Relaxed surfaces of ThNa2P2 (P-3m1)

Miller indices refer to the conventional cell with roughly a = 4.4 Å, c = 7.4 Å. A slab's termination, or an adsorbate's site, needn't be the most stable one. Unless it was free, the lattice is the bulk crystal's, which may come from another functional.

A (0001) slab with Na2 beyond the crystal's formula (Na4P2Th), relaxed in r2SCAN:
7
Lattice="4.3847 0 0 -2.1923 3.7972 0 0 0 24.7966" pbc="T T F"
Na 0 2.531 7.231
Na 2.192 1.266 9.652
P 0 2.531 10.877
Th 0 0 12.398
P 2.192 1.266 13.919
Na 0 2.531 15.144
Na 2.192 1.266 17.566
